Relaxed structures from a DFT study of a free-standing (011) film of 6 cation layers cut from polar orthorhombic (Pca21) ZrO2; polar axis c, 1×2 cell, with 1 × (O²⁻ added on the positive face and O²⁻ taken off on the negative face) per 76 Å² cell

They can include metastable forms, forms that only their symmetry keeps from distorting, and reference structures, such as a clean host or a free molecule. Many lattices were held, and may come from another functional. Learned potentials proposed many of the starting structures, and made any amorphous part.

A film (48 O and 24 Zr atoms), relaxed in r2SCAN+rVV10:
72
Lattice="5.2732 0 0 0 14.3499 0 0 0 24.4" pbc="T T F"
O 0.115 5.494 6.998
O 4.104 1.672 7.516
O 4.071 8.878 7.679
O 1.339 8.972 7.766
O 1.353 2.033 7.891
Zr 5.129 3.609 7.922
Zr 0.082 7.263 7.908
Zr 0.225 0.319 8.086
O 0.933 12.608 8.063
O 3.633 11.658 8.223
Zr 0.072 10.613 8.31
O 3.212 4.033 8.455
Zr 2.787 8.844 9.316
Zr 2.88 1.831 9.407
O 3.95 6.924 9.356
O 4.028 14.177 9.395
O 0.557 4.646 9.464
O 1.344 7.184 9.577
Zr 2.515 12.584 9.575
O 1.427 0.204 9.739
Zr 2.488 5.284 9.837
O 4.812 2.379 9.893
O 1.657 10.609 9.857
O 4.509 9.879 10.02
O 2.215 3.224 10.769
O 3.936 5.232 11.313
Zr 5.096 7.081 11.316
O 3.878 12.306 11.257
Zr 0.249 3.582 11.381
Zr 5.105 14.28 11.362
O 3.264 0.885 11.538
O 3.277 8.16 11.508
O 1.238 12.644 11.505
O 1.313 5.574 11.68
Zr 0.194 10.746 11.709
O 0.763 8.688 12.039
O 0.63 1.57 12.226
O 4.056 3.374 12.974
Zr 2.48 1.729 13.127
Zr 2.818 5.298 13.135
O 1.738 10.717 13.137
Zr 2.82 12.5 13.1
Zr 2.525 8.809 13.26
O 4.258 10.514 13.275
O 4.581 13.725 13.34
O 1.414 3.654 13.398
O 4.534 6.605 13.384
O 1.96 14.215 13.904
O 1.923 6.862 14.047
Zr 5.121 3.399 14.723
O 3.772 1.73 14.959
O 3.463 4.7 15.077
O 3.699 8.763 15.076
O 1.002 8.901 15.087
O 3.42 12.066 15.076
Zr 0.032 14.235 15.202
Zr 5.257 7.017 15.283
O 0.773 12.301 15.315
O 1.031 1.814 15.374
Zr 4.95 10.559 15.459
O 0.696 4.975 15.738
Zr 2.63 1.402 16.634
Zr 2.407 8.789 16.642
Zr 2.483 5.256 16.702
Zr 2.324 12.253 16.67
O 3.93 14.157 16.746
O 3.826 6.824 16.786
O 1.331 7.107 17.018
O 1.22 10.5 17.024
O 1.412 14.128 16.985
O 3.72 10.491 17.074
O 2.728 3.311 17.402

A film (48 O and 24 Zr atoms), relaxed in r2SCAN+rVV10:
72
Lattice="5.2732 0 0 0 14.3499 0 0 0 24.4" pbc="T T F"
O 0.096 12.6 6.992
O 4.098 8.9 7.491
O 4.013 1.601 7.572
O 1.29 1.722 7.679
Zr 0.042 0.032 7.881
O 1.328 9.227 7.857
Zr 5.123 10.775 7.937
O 3.608 4.442 8.049
O 0.898 5.435 7.961
Zr 0.195 7.502 8.039
Zr 0.027 3.404 8.141
O 3.211 11.143 8.567
Zr 2.746 1.596 9.222
O 3.965 7.019 9.295
O 3.924 14.034 9.342
Zr 2.517 5.419 9.431
Zr 2.851 9.01 9.367
O 0.559 11.692 9.533
O 1.314 14.301 9.537
O 1.626 3.402 9.712
O 1.415 7.381 9.661
O 4.482 2.651 9.843
Zr 2.456 12.433 9.914
O 4.765 9.378 10.049
O 2.205 10.236 10.868
O 3.959 5.096 11.005
O 1.312 5.435 11.301
Zr 5.118 7.089 11.323
Zr 5.052 14.237 11.343
O 3.226 0.977 11.42
Zr 0.189 3.629 11.409
O 3.908 12.365 11.371
Zr 0.226 10.679 11.509
O 1.297 12.747 11.707
O 3.222 7.637 11.781
O 0.737 1.573 11.953
O 0.601 8.623 12.322
O 4.001 3.292 12.842
Zr 2.862 5.4 12.946
O 4.042 10.527 13.085
Zr 2.485 1.678 13.159
O 1.425 3.658 13.187
Zr 2.481 8.914 13.191
Zr 2.793 12.431 13.209
O 4.779 6.096 13.331
O 1.405 10.829 13.366
O 4.511 13.877 13.359
O 1.96 6.819 13.979
O 1.95 14.206 14.004
Zr 5.115 3.543 14.611
O 3.915 8.575 14.71
O 3.344 4.606 14.93
O 3.843 1.798 14.966
Zr 5.113 10.494 14.988
O 1.341 8.98 15.094
O 3.402 11.898 15.124
O 1.093 1.937 15.195
Zr 0.187 7.091 15.216
Zr 0.021 14.342 15.24
O 0.682 12.346 15.544
O 0.69 4.972 15.726
Zr 2.596 1.544 16.59
Zr 2.554 5.29 16.604
Zr 2.832 8.778 16.585
O 3.98 6.794 16.659
O 4.584 9.779 16.747
Zr 2.338 12.462 16.696
O 3.817 14.169 16.695
O 1.512 7.109 16.888
O 1.306 0.033 16.998
O 2.735 3.375 17.408
O 2.162 10.636 17.364

A film (48 O and 24 Zr atoms), relaxed in r2SCAN+rVV10:
72
Lattice="5.2732 0 0 0 14.3499 0 0 0 24.5" pbc="T T F"
O 0.095 5.498 7.024
O 4.096 1.683 7.54
O 4.039 8.879 7.71
O 1.308 8.979 7.808
O 1.344 2.037 7.917
Zr 5.124 3.614 7.938
Zr 0.056 7.262 7.947
Zr 0.202 0.334 8.131
O 0.904 12.62 8.1
O 3.602 11.682 8.231
Zr 0.029 10.623 8.325
O 3.219 4.007 8.509
Zr 2.757 8.826 9.349
Zr 2.867 1.838 9.433
O 3.93 6.925 9.386
O 3.995 14.195 9.432
O 0.565 4.607 9.483
O 1.322 7.177 9.605
Zr 2.494 12.609 9.596
O 1.414 0.217 9.779
Zr 2.485 5.29 9.874
O 1.61 10.623 9.896
O 4.81 2.314 9.968
O 4.443 9.911 10.033
O 2.211 3.19 10.806
O 3.952 5.209 11.319
O 3.876 12.347 11.271
Zr 0.255 3.572 11.417
Zr 5.1 7.072 11.408
Zr 5.087 14.307 11.413
O 1.247 12.665 11.526
O 3.261 8.111 11.562
O 3.247 0.826 11.675
O 1.342 5.565 11.678
Zr 0.159 10.814 11.659
O 0.724 8.761 12.048
O 0.64 1.542 12.332
O 4.058 3.36 13
O 4.043 10.529 13.13
Zr 2.484 1.761 13.23
Zr 2.858 5.33 13.162
Zr 2.806 12.505 13.155
Zr 2.482 8.897 13.279
O 1.475 10.823 13.319
O 1.424 3.689 13.387
O 4.645 6.467 13.418
O 4.618 13.627 13.434
O 1.953 6.922 13.997
O 1.987 14.175 14.056
Zr 5.161 3.476 14.74
O 3.864 8.66 14.851
O 3.867 1.739 15.021
O 3.449 4.669 15.097
Zr 5.062 10.535 15.119
O 3.335 11.867 15.126
O 1.265 9.012 15.172
O 1.135 1.895 15.321
Zr 0.159 7.128 15.324
Zr 0.068 14.305 15.258
O 0.679 12.329 15.63
O 0.757 5.022 15.76
Zr 2.646 1.494 16.677
Zr 2.559 5.31 16.739
Zr 2.782 8.83 16.683
Zr 2.373 12.45 16.743
O 3.868 14.125 16.746
O 3.981 6.833 16.775
O 4.535 9.882 16.873
O 1.518 7.146 16.992
O 1.356 14.336 17.067
O 2.753 3.358 17.476
O 2.105 10.636 17.456

A film (48 O and 24 Zr atoms), relaxed in r2SCAN+rVV10:
72
Lattice="5.2732 0 0 0 14.3499 0 0 0 24.4" pbc="T T F"
O 0.093 5.398 7.006
O 4.076 1.704 7.52
O 4.007 8.788 7.539
O 1.271 8.904 7.641
Zr 0.031 7.191 7.848
O 1.319 2.036 7.903
O 0.904 12.612 7.925
Zr 0.191 0.324 8.022
Zr 5.098 3.579 7.996
O 3.611 11.681 7.997
Zr 0.022 10.595 8.09
O 3.16 3.991 8.535
Zr 2.732 8.777 9.168
O 3.911 6.853 9.299
O 3.989 14.18 9.315
Zr 2.843 1.823 9.439
Zr 2.51 12.578 9.399
O 1.306 7.127 9.5
O 0.49 4.598 9.571
O 1.395 0.168 9.673
O 1.616 10.597 9.661
O 4.448 9.915 9.789
Zr 2.418 5.238 9.901
O 4.763 2.323 9.988
O 2.178 3.161 10.846
O 3.894 12.289 11.054
Zr 5.025 7.075 11.274
O 3.229 8.222 11.271
O 1.273 12.57 11.339
Zr 5.088 14.262 11.293
O 3.841 5.238 11.414
Zr 0.18 10.767 11.387
Zr 0.19 3.54 11.548
O 3.233 0.737 11.59
O 1.219 5.584 11.749
O 0.759 8.766 11.818
O 0.598 1.481 12.236
O 4.028 10.46 12.861
Zr 2.799 12.464 12.947
Zr 2.455 1.741 13.145
Zr 2.532 8.766 13.061
O 4.089 3.428 13.201
Zr 2.722 5.283 13.219
O 1.409 10.742 13.245
O 4.362 6.99 13.278
O 4.651 13.432 13.27
O 1.484 3.596 13.376
O 1.823 7.11 13.909
O 1.935 13.983 13.873
Zr 5.073 10.587 14.658
O 3.786 1.491 14.837
O 3.383 11.834 14.943
O 1.086 1.663 15.013
O 3.624 9.014 14.97
O 3.642 5.179 15.093
Zr 0.031 14.166 15.135
Zr 5.11 3.385 15.193
O 0.894 5.192 15.225
Zr 5.197 7.043 15.238
O 0.862 9.016 15.446
O 0.664 12.127 15.656
Zr 2.564 1.562 16.476
Zr 2.38 5.123 16.628
Zr 2.539 8.655 16.637
Zr 2.483 12.439 16.589
O 3.864 14.015 16.651
O 3.879 3.243 16.796
O 3.908 7.137 16.833
O 1.384 3.344 16.862
O 1.376 14.26 16.871
O 1.39 6.927 16.964
O 2.672 10.554 17.394
